Relaxed crystal structures

Cs6ScS4 (P63mc), relaxed in r2SCAN+rVV10:
{"group": "P6_3mc", "cell": {"a": 10.932, "c": 8.324}, "sites": [["Cs", "6c", 0.1377, 0.8623, 0], ["Cs", "6c", 0.4674, 0.5326, 0.3028], ["Sc", "2b", "1/3", "2/3", 0.7043], ["S", "2b", "1/3", "2/3", 0.0004], ["S", "6c", 0.2108, 0.7892, 0.6073]]}

Cs6Hg4Cd (P63mc), relaxed in r2SCAN+rVV10:
{"group": "P6_3mc", "cell": {"a": 11.909, "c": 9.122}, "sites": [["Cs", "6c", 0.1353, 0.8647, 0], ["Cs", "6c", 0.4698, 0.5302, 0.315], ["Hg", "2b", "1/3", "2/3", 0.0195], ["Hg", "6c", 0.2015, 0.7985, 0.6079], ["Cd", "2b", "1/3", "2/3", 0.706]]}

Cs6HfS4 (P63mc), relaxed in r2SCAN+rVV10:
{"group": "P6_3mc", "cell": {"a": 10.906, "c": 8.564}, "sites": [["Cs", "6c", 0.1348, 0.8652, 0], ["Cs", "6c", 0.463, 0.537, 0.3114], ["Hf", "2b", "1/3", "2/3", 0.714], ["S", "2b", "1/3", "2/3", -0.003], ["S", "6c", 0.2138, 0.7862, 0.62]]}

Cs6TiS4 (P63mc), relaxed in r2SCAN+rVV10:
{"group": "P6_3mc", "cell": {"a": 10.766, "c": 8.303}, "sites": [["Cs", "6c", 0.1369, 0.8631, 0], ["Cs", "6c", 0.4671, 0.5329, 0.3064], ["Ti", "2b", "1/3", "2/3", 0.7069], ["S", "2b", "1/3", "2/3", 0.9936], ["S", "6c", 0.2127, 0.7873, 0.6125]]}

Cs6ReAs4 (P63mc), relaxed in r2SCAN+rVV10:
{"group": "P6_3mc", "cell": {"a": 10.974, "c": 8.727}, "sites": [["Cs", "6c", 0.1427, 0.8573, 0], ["Cs", "6c", 0.4648, 0.5352, 0.3091], ["Re", "2b", "1/3", "2/3", 0.7072], ["As", "2b", "1/3", "2/3", 0.9778], ["As", "6c", 0.216, 0.784, 0.621]]}

Cs6SiS4 (P63mc), relaxed in r2SCAN+rVV10:
{"group": "P6_3mc", "cell": {"a": 10.649, "c": 8.506}, "sites": [["Cs", "6c", 0.1351, 0.8649, 0], ["Cs", "6c", 0.4635, 0.5365, 0.3113], ["Si", "2b", "1/3", "2/3", 0.7149], ["S", "2b", "1/3", "2/3", 0.9736], ["S", "6c", 0.2233, 0.7767, 0.6311]]}

Cs6SiS4 (P63mc), relaxed in PBEsol:
{"group": "P6_3mc", "cell": {"a": 10.855, "c": 8.299}, "sites": [["Cs", "6c", 0.138, 0.862, 0], ["Cs", "6c", 0.4662, 0.5338, 0.3168], ["Si", "2b", "1/3", "2/3", 0.7182], ["S", "2b", "1/3", "2/3", 0.9844], ["S", "6c", 0.2248, 0.7752, 0.6309]]}
